Relaxed structures from a DFT study of an O dangling bond (backed by one Si) near the interface of SiO2 on the polar faces of 4H-SiC

They can include metastable forms and reference structures, such as a clean host or a free molecule. Learned potentials proposed many of the starting structures, and made any amorphous part.

A reaction's end (C91H8O63Si120), relaxed in r2SCAN:
282
Lattice="11.0972 0 0 -0.4268 11.089 0 -0.8096 0.6209 25.9901" pbc="T T T"
C 4.056 4.634 0.5
C 4.925 1.634 0.645
C 3.166 7.624 0.62
C 7.955 1.039 0.73
C 0.968 5.3 0.721
C 6.154 6.862 0.694
C 8.272 9.025 0.697
C 10.845 0.11 0.755
C 1.881 2.381 0.754
C 10.009 3.05 0.777
C 7.028 3.888 0.771
C 9.18 6.065 0.808
C 0.179 8.287 0.796
C 5.298 9.815 0.779
C 2.312 10.558 0.752
Si 3.62 2.898 1.232
Si 2.75 5.852 1.165
Si 6.591 2.174 1.343
Si 5.734 5.129 1.289
Si 7.85 7.319 1.347
Si 4.873 8.084 1.328
Si 1.891 8.817 1.337
Si 7.028 10.319 1.265
Si 1.454 0.66 1.373
Si 0.601 3.578 1.377
Si 8.733 4.316 1.384
Si -0.229 6.584 1.429
Si 9.979 9.498 1.371
Si 4.028 11.041 1.358
Si 9.628 1.363 1.488
C 2.748 5.842 3.12
C 6.591 2.15 3.23
C 3.616 2.898 3.159
C 5.725 5.11 3.189
C 7.873 7.318 3.229
C 4.875 8.071 3.211
C 1.902 8.804 3.226
C 7.031 10.311 3.186
C 4.031 11.035 3.237
C 1.465 0.667 3.254
C 9.599 1.387 3.323
C 0.616 3.608 3.256
C 8.733 4.355 3.257
C -0.224 6.571 3.282
C 9.997 9.52 3.253
Si 5.307 3.386 3.838
Si 2.337 4.125 3.817
Si 4.446 6.34 3.82
Si 1.494 7.071 3.847
Si 6.589 8.57 3.832
Si 6.168 0.428 3.856
Si 3.181 1.178 3.853
Si 0.207 1.895 3.915
Si 8.296 2.631 3.885
Si 10.442 4.843 3.887
Si 7.436 5.593 3.85
Si 9.579 7.803 3.884
Si 3.604 9.306 3.861
Si 0.616 10.025 3.876
Si 8.723 10.75 3.893
C 6.168 0.417 5.75
C 5.311 3.381 5.74
C 2.341 4.125 5.73
C 7.44 5.595 5.742
C 4.452 6.343 5.725
C 1.492 7.073 5.743
C 6.589 8.565 5.732
C 3.182 1.173 5.756
C 0.199 1.897 5.79
C 8.296 2.631 5.766
C 10.441 4.849 5.766
C 9.583 7.807 5.766
C 3.606 9.304 5.756
C 0.62 10.029 5.77
C 8.723 10.755 5.775
Si 1.48 0.669 6.402
Si 9.578 1.396 6.385
Si 6.584 2.138 6.377
Si 3.611 2.893 6.385
Si 0.638 3.629 6.38
Si 8.726 4.361 6.372
Si 5.728 5.111 6.36
Si 2.761 5.844 6.381
Si -0.217 6.579 6.37
Si 7.863 7.328 6.362
Si 4.883 8.067 6.37
Si 1.906 8.798 6.388
Si 10.009 9.532 6.397
Si 7.014 10.278 6.394
Si 4.036 11.026 6.389
C 8.731 4.36 8.248
C 5.727 5.114 8.244
C -0.212 6.585 8.246
C 7.862 7.335 8.238
C 1.48 0.672 8.291
C 9.577 1.394 8.258
C 6.581 2.129 8.26
C 3.614 2.888 8.284
C 0.644 3.631 8.258
C 2.76 5.844 8.279
C 4.886 8.066 8.266
C 1.907 8.799 8.279
C 10.011 9.538 8.282
C 7.015 10.282 8.286
C 4.035 11.023 8.286
Si 6.993 3.861 8.841
Si 9.163 6.117 8.83
Si 7.875 0.921 8.918
Si 4.883 1.655 8.942
Si 1.91 2.404 8.927
Si 10.039 3.109 8.854
Si 4.034 4.611 8.921
Si 1.053 5.35 8.912
Si 6.164 6.834 8.892
Si 3.188 7.569 8.919
Si 0.198 8.304 8.905
Si 8.297 9.049 8.906
Si 5.309 9.787 8.924
Si 2.332 10.525 8.918
Si -0.664 11.269 8.911
C 10.052 3.099 10.714
C 6.986 3.852 10.693
C 9.163 6.123 10.679
C 7.879 0.926 10.829
C 1.909 2.413 10.833
C 4.039 4.612 10.829
C 1.053 5.348 10.822
C 6.167 6.833 10.79
C 3.193 7.572 10.826
C 0.195 8.3 10.796
C 8.297 9.049 10.801
C 5.311 9.787 10.83
C 2.329 10.527 10.807
C -0.666 11.278 10.803
C 4.882 1.654 10.872
Si 8.733 4.358 11.111
Si 1.475 0.678 11.418
Si 5.772 5.095 11.398
Si -0.256 6.565 11.405
Si 7.883 7.303 11.396
Si 1.897 8.804 11.429
Si 10.015 9.548 11.406
Si 7.022 10.283 11.447
Si 9.589 1.43 11.461
Si 6.608 2.167 11.458
Si 3.601 2.903 11.508
Si 0.605 3.627 11.462
Si 2.765 5.848 11.462
Si 4.902 8.064 11.47
Si 4.023 11.002 11.487
C 8.74 4.343 12.835
C 1.48 0.681 13.271
C 5.816 5.083 13.281
C -0.283 6.539 13.307
C 7.902 7.275 13.293
C 1.878 8.803 13.306
C 10.018 9.563 13.276
C 7.024 10.283 13.336
C 9.588 1.458 13.437
C 6.622 2.18 13.393
C 0.567 3.634 13.41
C 2.785 5.863 13.369
C 4.92 8.058 13.414
C 4.023 10.984 13.412
C 3.584 2.922 13.475
Si 7.639 5.441 13.811
Si 8.362 2.882 13.896
Si 10.197 4.796 13.862
Si 4.556 6.302 13.934
Si 1.422 7.077 13.907
Si 9.598 7.82 13.858
Si 0.617 10.055 13.903
Si 8.732 10.785 13.943
Si 6.174 0.43 13.972
Si 3.162 1.147 13.983
Si 0.231 1.884 14.004
Si 5.35 3.414 13.974
Si 2.248 4.198 14.048
Si 6.664 8.53 13.973
Si 3.559 9.22 14.041
C 8.721 4.411 15.16
H 1.261 7.149 15.354
O 9.539 7.948 15.49
O 6.073 0.435 15.591
O 2.959 1.015 15.617
O 0.454 1.7 15.643
O 5.516 3.625 15.609
O 4.795 6.167 15.568
O 6.987 8.564 15.608
O 0.656 10.23 15.551
O 8.731 10.521 15.574
O 2.005 4.485 15.668
O 3.335 8.943 15.661
Si 8.487 9.011 16.138
Si 1.504 0.577 16.231
H 8.707 4.445 16.246
Si 5.193 4.916 16.533
Si 6.27 0.734 17.15
Si 2.407 5.138 17.101
O 2.437 6.754 17.11
Si 3.077 8.25 17.117
O 7.556 1.706 17.302
O 3.888 4.581 17.429
O 6.289 5.272 17.664
O 8.755 8.957 17.708
O 1.628 0.442 17.844
O 4.961 1.485 17.758
O 4.533 8.175 17.807
O 6.09 10.387 17.872
O 10.039 1.455 18.079
O 2.081 9.12 18.057
O 1.508 4.578 18.329
Si 8.622 2.126 18.435
H -0.278 1.78 18.538
O 8.763 3.749 18.522
Si 5.584 9.053 18.646
O 8.964 6.467 18.681
Si 8.397 7.97 18.931
Si 1.477 10.335 18.938
O 6.784 8.045 19.047
Si 4.587 2.221 19.157
O 3.015 2.599 19.272
Si 5.902 5.049 19.264
O 5.491 3.502 19.451
Si 8.726 5.065 19.473
Si 1.911 3.706 19.646
H 4.865 5.959 19.74
O 0.063 10.039 19.657
O 8.042 1.502 19.824
O 4.869 9.551 19.994
O 7.258 5.223 20.135
O 0.542 2.975 20.162
O 2.513 10.667 20.163
O 4.973 1.161 20.304
O 9.064 8.559 20.267
O 9.831 4.858 20.63
Si 4.064 10.761 20.676
Si 10.079 9.689 20.808
O 2.44 4.651 20.876
Si 8.631 1.166 21.286
Si -0.501 3.586 21.281
O 9.206 10.975 21.268
O 9.545 2.451 21.704
O 1.043 6.696 21.747
O -0.242 9.033 22.073
Si 1.654 5.251 22.172
O 4.514 10.664 22.231
O 7.346 0.937 22.256
O 0.429 4.195 22.478
Si 0.189 7.641 22.751
Si 5.608 11.518 23.088
O 9.963 6.795 23.196
O 2.53 5.518 23.505
O 5.204 1.564 23.845
O 1.141 7.921 24.036
O 8.834 4.459 24.091
O 4.098 3.7 24.219
O 9.762 2.033 24.308
O 5.077 5.989 24.307
O 3.934 8.182 24.263
O 6.677 8.242 24.273
O 2.384 10.119 24.329
O 8.697 10.379 24.325
O 6.143 10.642 24.322
O -0.008 11.232 24.327
O 2.606 1.587 24.365
Si 9.587 5.878 24.468
Si 3.675 5.178 24.606
Si 4.059 2.207 24.755
Si 5.318 7.513 24.817
Si 2.439 8.563 24.761
Si 7.311 9.667 24.837
Si 1.491 11.318 24.901
Si 9.626 11.626 24.882
Si 8.795 3.122 25.04
O 7.443 2.139 25.32
O -0.094 5.667 25.279
O 8.545 6.763 25.349
H 0.991 3.013 25.648
H 6.251 4.497 25.666
H -0.65 8.862 25.69
H 4.454 10.447 25.677

A reaction's end (C91H8O63Si120), relaxed in r2SCAN:
282
Lattice="11.0972 0 0 -0.4268 11.089 0 -0.8096 0.6209 25.9901" pbc="T T T"
C 4.052 4.627 0.501
C 4.925 1.625 0.64
C 3.16 7.617 0.62
C 7.951 1.034 0.732
C 0.962 5.293 0.722
C 6.148 6.856 0.695
C 8.267 9.02 0.696
C 10.842 0.104 0.756
C 1.877 2.375 0.753
C 10.003 3.043 0.781
C 7.023 3.883 0.774
C 9.175 6.06 0.807
C 0.174 8.282 0.798
C 5.295 9.807 0.777
C 2.309 10.553 0.751
Si 3.618 2.891 1.222
Si 2.744 5.845 1.161
Si 6.586 2.167 1.341
Si 5.728 5.123 1.285
Si 7.844 7.314 1.342
Si 4.867 8.076 1.322
Si 1.887 8.81 1.332
Si 7.024 10.313 1.26
Si 1.449 0.653 1.368
Si 0.595 3.571 1.374
Si 8.729 4.31 1.381
Si -0.234 6.578 1.427
Si 9.973 9.493 1.367
Si 4.025 11.036 1.351
Si 9.625 1.357 1.486
C 2.74 5.836 3.124
C 6.584 2.145 3.233
C 3.61 2.892 3.158
C 5.719 5.104 3.192
C 7.866 7.311 3.23
C 4.869 8.064 3.212
C 1.895 8.797 3.227
C 7.024 10.304 3.188
C 4.025 11.029 3.235
C 1.459 0.662 3.253
C 9.592 1.382 3.325
C 0.608 3.602 3.258
C 8.726 4.35 3.26
C -0.231 6.564 3.285
C 9.99 9.514 3.254
Si 3.175 1.172 3.846
Si 5.299 3.381 3.836
Si 2.33 4.118 3.815
Si 7.428 5.587 3.849
Si 4.439 6.333 3.818
Si 1.486 7.064 3.846
Si 6.583 8.562 3.829
Si 6.161 0.423 3.853
Si 0.2 1.889 3.912
Si 8.288 2.626 3.883
Si 10.435 4.837 3.887
Si 9.572 7.796 3.881
Si 3.597 9.299 3.855
Si 0.61 10.02 3.87
Si 8.716 10.745 3.89
C 5.301 3.376 5.744
C 2.329 4.119 5.735
C 7.431 5.588 5.748
C 4.444 6.335 5.73
C 6.582 8.555 5.736
C 6.16 0.413 5.752
C 3.175 1.168 5.754
C 0.191 1.892 5.792
C 8.286 2.627 5.771
C 10.43 4.842 5.772
C 1.48 7.065 5.75
C 9.574 7.799 5.769
C 3.598 9.296 5.754
C 0.613 10.024 5.768
C 8.714 10.752 5.776
Si 1.474 0.664 6.394
Si 9.57 1.394 6.383
Si 6.574 2.136 6.376
Si 3.6 2.889 6.382
Si 0.626 3.622 6.383
Si 8.716 4.355 6.375
Si 5.72 5.103 6.364
Si 2.752 5.837 6.382
Si -0.231 6.57 6.376
Si 7.858 7.317 6.367
Si 4.874 8.059 6.367
Si 1.898 8.792 6.382
Si 10.001 9.526 6.387
Si 7.004 10.27 6.385
Si 4.026 11.019 6.38
C 1.473 0.67 8.287
C 9.568 1.396 8.264
C 6.568 2.13 8.27
C 3.598 2.886 8.287
C 0.626 3.625 8.271
C 8.718 4.352 8.26
C 5.72 5.104 8.258
C 2.751 5.837 8.285
C -0.232 6.573 8.264
C 7.858 7.32 8.254
C 4.875 8.059 8.266
C 1.897 8.792 8.275
C 10.002 9.532 8.271
C 7.002 10.272 8.278
C 4.022 11.015 8.28
Si 7.861 0.908 8.897
Si 4.86 1.645 8.927
Si 1.896 2.402 8.93
Si 10.02 3.117 8.871
Si 6.992 3.861 8.86
Si 4.026 4.606 8.928
Si 1.045 5.343 8.917
Si 9.147 6.09 8.861
Si 6.152 6.829 8.894
Si 3.177 7.563 8.92
Si 0.188 8.298 8.895
Si 8.289 9.043 8.893
Si 5.295 9.779 8.917
Si 2.32 10.517 8.912
Si -0.668 11.261 8.887
C 6.986 3.847 10.734
C 9.143 6.081 10.74
C 7.863 0.91 10.806
C 1.891 2.417 10.843
C 10.026 3.106 10.757
C 4.035 4.609 10.844
C 1.046 5.344 10.825
C 6.154 6.831 10.791
C 3.179 7.568 10.831
C 0.183 8.296 10.78
C 8.29 9.046 10.782
C 5.292 9.781 10.825
C 2.312 10.52 10.801
C -0.663 11.264 10.774
C 4.843 1.639 10.857
Si 8.712 4.333 11.249
Si 1.468 0.677 11.414
Si 9.593 1.392 11.387
Si 6.559 2.136 11.391
Si 5.764 5.104 11.42
Si -0.254 6.569 11.398
Si 7.867 7.311 11.388
Si 1.88 8.801 11.433
Si 10.008 9.54 11.384
Si 7.003 10.265 11.432
Si 3.585 2.904 11.52
Si 0.595 3.636 11.485
Si 2.757 5.846 11.473
Si 4.886 8.059 11.477
Si 3.998 10.986 11.49
C 8.702 4.267 13.067
C 10.016 9.567 13.243
C 1.462 0.692 13.259
C 6.551 2.115 13.342
C 5.827 5.102 13.305
C -0.283 6.564 13.272
C 7.901 7.306 13.258
C 1.856 8.808 13.311
C 7.002 10.27 13.316
C 9.596 1.384 13.38
C 0.546 3.659 13.441
C 2.774 5.865 13.379
C 4.907 8.056 13.419
C 3.985 10.969 13.414
C 3.584 2.924 13.484
Si 8.279 2.603 13.558
Si 9.601 7.846 13.832
Si 10.232 4.895 13.946
Si 7.633 5.553 13.896
Si 1.413 7.086 13.914
Si 0.6 10.071 13.916
Si 8.716 10.733 13.919
Si 6.127 0.373 13.979
Si 3.135 1.147 14.006
Si 0.229 1.895 14.004
Si 5.347 3.427 13.979
Si 4.541 6.305 13.954
Si 6.653 8.529 13.97
Si 2.244 4.201 14.077
Si 3.533 9.21 14.057
C 8.904 5.189 15.369
H 1.233 7.133 15.361
O 9.569 8.011 15.453
O 8.707 10.532 15.543
O 6.055 0.435 15.58
O 2.895 1.036 15.619
O 0.414 1.72 15.62
O 5.592 3.628 15.594
O 4.803 6.152 15.573
O 7.004 8.55 15.592
O 0.606 10.261 15.552
O 1.989 4.482 15.682
O 3.308 8.921 15.662
H 8.647 4.2 15.782
Si 8.496 9.03 16.142
H 9.069 5.859 16.206
Si 1.435 0.603 16.284
Si 5.213 4.901 16.544
Si 2.417 5.109 17.131
O 2.47 6.726 17.102
Si 3.088 8.232 17.14
Si 6.329 0.749 17.151
O 7.586 1.731 17.237
O 3.9 4.525 17.393
O 6.305 5.274 17.657
O 8.782 8.931 17.695
O 4.994 1.464 17.759
O 4.563 8.178 17.779
O 6.14 10.372 17.828
O 1.287 11.497 17.852
O 10.167 1.367 18.015
O 2.09 9.075 18.082
Si 8.819 2.03 18.325
O 8.814 3.715 18.414
O 1.536 4.562 18.362
O 9.002 6.441 18.633
Si 5.626 9.052 18.62
Si 8.428 7.933 18.919
O 6.811 8.023 19.013
Si 1.494 10.314 18.954
Si 4.624 2.205 19.156
O 3.058 2.59 19.273
Si 5.967 5.024 19.271
O 5.522 3.49 19.442
Si 8.795 4.992 19.385
O 8.085 1.51 19.745
Si 1.93 3.661 19.673
O 0.092 9.982 19.662
H 4.939 5.942 19.757
O 4.913 9.551 19.967
O 7.341 5.185 20.097
O 0.615 2.918 20.24
O 2.542 10.633 20.173
O 4.998 1.147 20.309
O 9.082 8.527 20.256
O 9.895 4.817 20.557
Si 4.093 10.743 20.665
Si 10.079 9.682 20.792
O 2.458 4.641 20.893
Si 8.645 1.169 21.202
Si -0.48 3.549 21.264
O 9.201 10.955 21.255
O 9.545 2.44 21.706
O 1.052 6.696 21.752
O -0.257 9.03 22.079
O 7.358 0.932 22.205
Si 1.643 5.237 22.168
O 4.541 10.635 22.222
O 0.406 4.207 22.489
Si 0.183 7.639 22.74
Si 5.635 11.518 23.048
O 9.959 6.788 23.195
O 2.517 5.507 23.514
O 5.212 1.555 23.818
O 1.125 7.917 24.043
O 8.814 4.461 24.103
O 4.111 3.695 24.226
O 9.757 2.031 24.318
O 5.075 5.984 24.312
O 3.925 8.174 24.267
O 6.668 8.242 24.278
O 2.384 10.112 24.334
O 8.71 10.363 24.335
O 6.162 10.66 24.309
O -0.007 11.236 24.329
O 2.614 1.583 24.367
Si 9.584 5.873 24.461
Si 3.67 5.171 24.597
Si 4.075 2.195 24.736
Si 5.312 7.508 24.813
Si 2.427 8.553 24.754
Si 7.31 9.668 24.827
Si 1.493 11.316 24.894
Si 9.624 11.622 24.874
Si 8.786 3.119 25.037
O 7.431 2.14 25.326
O -0.103 5.653 25.284
O 8.55 6.767 25.351
H 0.984 3.009 25.648
H 6.244 4.491 25.67
H -0.656 8.854 25.693
H 4.455 10.44 25.673

A reaction's end (C91H8O63Si120), relaxed in HSE06:
282
Lattice="11.0972 0 0 -0.4268 11.089 0 -0.8096 0.6209 25.9901" pbc="T T T"
C 4.053 4.632 0.512
C 3.159 7.622 0.635
C 7.957 1.046 0.744
C 4.931 1.631 0.656
C 0.961 5.298 0.732
C 6.147 6.862 0.712
C 8.265 9.031 0.712
C 10.844 0.113 0.778
C 1.88 2.38 0.772
C 10.006 3.05 0.804
C 7.025 3.889 0.791
C 9.178 6.067 0.813
C 0.175 8.289 0.816
C 5.299 9.815 0.791
C 2.312 10.56 0.771
Si 3.623 2.896 1.236
Si 2.744 5.849 1.175
Si 5.727 5.128 1.298
Si 4.867 8.083 1.335
Si 1.888 8.817 1.349
Si 7.027 10.325 1.276
Si 1.452 0.66 1.387
Si 6.589 2.174 1.359
Si 0.599 3.578 1.393
Si 8.731 4.319 1.397
Si -0.233 6.583 1.443
Si 7.846 7.321 1.352
Si 9.973 9.499 1.382
Si 4.028 11.042 1.366
Si 9.627 1.364 1.507
C 2.743 5.841 3.133
C 6.587 2.151 3.247
C 3.614 2.898 3.169
C 5.72 5.11 3.203
C 7.869 7.317 3.239
C 4.87 8.07 3.223
C 1.898 8.803 3.239
C 7.026 10.311 3.2
C 4.028 11.035 3.248
C 1.462 0.668 3.268
C 9.594 1.388 3.343
C 0.612 3.608 3.273
C 8.728 4.357 3.273
C -0.229 6.569 3.299
C 9.992 9.52 3.267
Si 5.301 3.387 3.845
Si 2.333 4.124 3.824
Si 4.44 6.339 3.826
Si 6.585 8.569 3.836
Si 6.164 0.429 3.863
Si 3.178 1.179 3.856
Si 0.203 1.895 3.924
Si 8.29 2.633 3.894
Si 10.437 4.843 3.897
Si 7.429 5.594 3.857
Si 1.489 7.069 3.855
Si 9.573 7.802 3.89
Si 3.6 9.305 3.864
Si 0.612 10.025 3.879
Si 8.718 10.75 3.901
C 5.303 3.381 5.749
C 2.333 4.125 5.739
C 4.447 6.34 5.733
C 6.585 8.561 5.739
C 6.162 0.419 5.757
C 3.178 1.174 5.759
C 0.194 1.897 5.799
C 8.288 2.633 5.777
C 10.433 4.848 5.778
C 7.434 5.594 5.753
C 1.484 7.07 5.755
C 9.577 7.804 5.774
C 3.601 9.302 5.759
C 0.616 10.029 5.774
C 8.716 10.756 5.783
Si 1.478 0.669 6.396
Si 9.572 1.399 6.384
Si 6.576 2.141 6.378
Si 3.603 2.894 6.385
Si 0.63 3.628 6.384
Si 8.719 4.361 6.376
Si 5.722 5.109 6.365
Si 2.756 5.843 6.384
Si -0.228 6.576 6.377
Si 7.86 7.322 6.367
Si 4.877 8.065 6.368
Si 1.901 8.797 6.384
Si 10.004 9.531 6.388
Si 7.006 10.275 6.387
Si 4.029 11.025 6.382
C 1.477 0.675 8.286
C 9.571 1.4 8.263
C 6.57 2.134 8.269
C 3.602 2.891 8.286
C 0.63 3.63 8.268
C 8.721 4.356 8.258
C 5.723 5.11 8.255
C 2.754 5.842 8.283
C -0.228 6.578 8.26
C 7.86 7.325 8.251
C 4.878 8.064 8.263
C 1.901 8.797 8.273
C 10.006 9.536 8.269
C 7.004 10.277 8.277
C 4.025 11.02 8.278
Si 7.864 0.913 8.893
Si 4.862 1.65 8.924
Si 1.899 2.407 8.926
Si 10.024 3.121 8.865
Si 6.994 3.865 8.854
Si 4.029 4.61 8.924
Si 1.049 5.348 8.912
Si 9.151 6.096 8.854
Si 6.154 6.834 8.889
Si 3.18 7.568 8.915
Si 0.192 8.303 8.889
Si 8.292 9.048 8.887
Si 5.297 9.783 8.914
Si 2.324 10.522 8.907
Si -0.664 11.265 8.881
C 10.031 3.109 10.747
C 6.988 3.851 10.724
C 9.147 6.085 10.728
C 7.866 0.916 10.799
C 1.895 2.422 10.834
C 4.039 4.613 10.835
C 1.051 5.347 10.816
C 6.157 6.836 10.781
C 3.183 7.572 10.822
C 0.187 8.3 10.77
C 8.293 9.051 10.773
C 5.295 9.785 10.817
C 2.317 10.524 10.793
C -0.659 11.268 10.765
C 4.845 1.643 10.85
Si 8.716 4.337 11.23
Si 1.472 0.681 11.4
Si 9.598 1.394 11.376
Si 6.56 2.14 11.379
Si 5.768 5.109 11.407
Si -0.25 6.573 11.383
Si 7.871 7.315 11.372
Si 1.884 8.804 11.42
Si 10.012 9.543 11.37
Si 7.006 10.27 11.42
Si 3.588 2.909 11.511
Si 0.598 3.64 11.475
Si 2.761 5.85 11.46
Si 4.889 8.063 11.466
Si 4.001 10.99 11.482
C 8.706 4.268 13.044
C 1.466 0.696 13.242
C 7.905 7.308 13.237
C 10.021 9.569 13.225
C 6.554 2.121 13.326
C 5.835 5.107 13.289
C -0.278 6.566 13.253
C 1.861 8.811 13.294
C 7.005 10.275 13.302
C 9.599 1.386 13.364
C 0.548 3.663 13.426
C 2.779 5.868 13.361
C 4.911 8.06 13.403
C 3.989 10.972 13.405
Si 8.283 2.606 13.526
C 3.586 2.929 13.471
Si 9.605 7.847 13.81
Si 10.235 4.897 13.921
Si 7.64 5.555 13.872
Si 4.547 6.308 13.935
Si 1.417 7.088 13.894
Si 6.659 8.531 13.948
Si 0.605 10.075 13.895
Si 8.72 10.731 13.901
Si 6.131 0.38 13.967
Si 3.137 1.151 13.99
Si 0.233 1.897 13.986
Si 5.351 3.434 13.961
Si 3.536 9.212 14.043
Si 2.246 4.207 14.06
C 8.91 5.189 15.336
H 1.237 7.133 15.341
O 9.573 8.006 15.428
O 0.609 10.264 15.526
O 8.713 10.521 15.521
O 6.067 0.455 15.567
O 2.893 1.037 15.599
O 0.418 1.717 15.598
O 5.597 3.639 15.572
O 4.808 6.154 15.551
O 7.012 8.548 15.564
O 3.31 8.921 15.646
H 8.655 4.199 15.746
O 1.984 4.495 15.661
Si 8.499 9.021 16.116
H 9.078 5.856 16.173
Si 1.436 0.601 16.261
Si 5.211 4.906 16.523
Si 6.321 0.759 17.142
Si 2.415 5.12 17.108
O 2.47 6.734 17.075
Si 3.082 8.239 17.124
O 7.577 1.732 17.251
O 3.895 4.531 17.363
O 6.291 5.276 17.645
O 4.987 1.476 17.745
O 8.775 8.913 17.667
O 4.548 8.196 17.78
O 6.117 10.38 17.815
O 1.278 11.485 17.828
O 10.164 1.404 17.993
O 2.074 9.071 18.064
Si 8.815 2.042 18.325
O 1.543 4.584 18.348
O 8.793 3.724 18.421
O 8.988 6.441 18.644
Si 5.617 9.065 18.616
Si 8.419 7.938 18.907
Si 1.489 10.312 18.938
O 6.805 8.04 19.003
Si 4.609 2.215 19.139
O 3.046 2.603 19.253
Si 5.947 5.03 19.256
O 5.501 3.499 19.43
Si 8.771 4.995 19.393
Si 1.927 3.681 19.657
H 4.919 5.95 19.736
O 0.097 9.988 19.665
O 8.109 1.51 19.75
O 4.92 9.565 19.968
O 7.314 5.192 20.091
O 2.545 10.628 20.149
O 0.608 2.948 20.217
O 9.078 8.542 20.234
O 4.978 1.158 20.292
O 9.861 4.809 20.572
Si 4.089 10.754 20.654
Si 10.081 9.678 20.788
O 2.46 4.649 20.881
Si 8.658 1.166 21.207
Si -0.481 3.552 21.258
O 9.205 10.947 21.261
O 9.569 2.425 21.713
O 1.06 6.69 21.765
O -0.262 9.01 22.069
O 7.362 0.937 22.2
Si 1.652 5.231 22.165
O 4.54 10.661 22.211
O 0.414 4.203 22.476
Si 0.19 7.633 22.748
Si 5.64 11.528 23.044
O 9.974 6.783 23.22
O 2.525 5.484 23.514
O 5.22 1.556 23.83
O 1.137 7.923 24.044
O 8.818 4.465 24.136
O 9.75 2.035 24.343
O 4.133 3.699 24.25
O 5.069 5.995 24.328
O 3.925 8.185 24.288
O 6.669 8.248 24.307
O 6.168 10.661 24.298
O 2.625 1.587 24.388
O 2.377 10.119 24.355
O 8.713 10.371 24.365
O -0.004 11.256 24.355
Si 9.59 5.876 24.486
Si 3.674 5.171 24.608
Si 4.087 2.197 24.751
Si 5.308 7.517 24.833
Si 2.427 8.562 24.769
Si 7.308 9.679 24.842
Si 1.495 11.326 24.916
Si 9.626 11.631 24.899
Si 8.787 3.123 25.066
O -0.104 5.661 25.315
O 7.436 2.148 25.362
O 8.559 6.769 25.375
H 0.987 3.011 25.668
H 6.245 4.498 25.687
H -0.654 8.863 25.712
H 4.462 10.448 25.688
